Relaxed point defects in Sn5Te7 (C2/m)

Each is one defect in a periodic cell, named by the atoms that it adds and removes. Nearby atoms may have rearranged, and its site needn't be the most stable one. Unless it was free, the lattice is the bulk crystal's, which may come from another functional.

One interstitial Si atom (SiSn30Te42), relaxed in r2SCAN+rVV10 with the lattice free:
73
Lattice="0 -12.9326 -0.0001 -14.2034 0 0.0661 -18.0695 19.399 -12.8778" pbc="T T T"
Sn -18.16 6.453 -12.861
Sn -18.102 10.75 -12.875
Sn -18.102 15.089 -12.874
Sn -25.166 8.626 -12.82
Sn -25.166 17.213 -12.82
Te -30.243 12.919 -12.357
Te -23.171 6.453 -12.272
Te -23.101 10.709 -12.251
Te -23.101 15.13 -12.251
Te -30.272 8.564 -12.248
Te -30.272 17.275 -12.248
Sn -28.32 10.723 -10.817
Sn -28.32 15.116 -10.817
Sn -28.189 6.453 -10.564
Sn -21.006 12.919 -10.565
Sn -20.987 4.296 -10.524
Sn -20.987 8.61 -10.524
Te -26.231 4.233 -10.073
Te -26.231 8.673 -10.072
Te -18.967 10.777 -10.06
Te -18.967 15.062 -10.06
Te -18.957 6.453 -10.039
Te -26.346 12.919 -9.962
Te -23.098 6.453 -8.353
Te -15.96 -0.013 -8.329
Te -22.926 2.193 -8.284
Te -22.926 10.713 -8.284
Te -15.938 4.302 -8.239
Te -15.938 8.604 -8.239
Si -13.469 -0.013 -7.84
Sn -10.594 4.29 -7.34
Sn -10.594 8.615 -7.34
Sn -10.282 -0.013 -7.241
Sn -17.692 2.247 -7.062
Sn -17.664 6.453 -7.139
Sn -17.691 10.659 -7.062
Te -12.661 -2.008 -6.446
Te -19.606 -0.013 -6.41
Te -12.661 1.981 -6.446
Te -19.678 4.332 -6.405
Te -12.558 6.453 -6.407
Te -19.678 8.574 -6.405
Sn -21.783 6.453 -5.696
Sn -14.585 -4.367 -5.591
Sn -21.623 -2.181 -5.6
Sn -21.623 2.154 -5.6
Sn -14.585 4.34 -5.591
Sn -14.84 -0.013 -5.036
Te -9.235 -4.278 -4.651
Te -9.235 4.251 -4.651
Te -9.144 -0.013 -4.562
Te -16.342 6.453 -4.505
Te -16.478 -2.341 -4.396
Te -16.478 2.314 -4.396
Te -6.189 -6.48 -2.835
Te -13.27 -8.689 -2.734
Te -13.27 -4.271 -2.734
Te -6.176 -2.177 -2.749
Te -13.186 -0.013 -2.661
Te -6.176 2.151 -2.749
Sn -11.284 -6.48 -2.358
Sn -4.184 -8.61 -2.248
Sn -4.184 -4.349 -2.247
Sn -11.129 -2.236 -2.154
Sn -4.182 -0.013 -2.249
Sn -11.129 2.209 -2.154
Te -9.129 -8.651 -0.649
Te -2.03 -6.48 -0.555
Te -9.129 -4.308 -0.649
Te -2.051 -10.804 -0.515
Te -2.051 -2.156 -0.515
Te -9.121 -0.013 -0.505
Sn -7.031 -6.48 -0.076
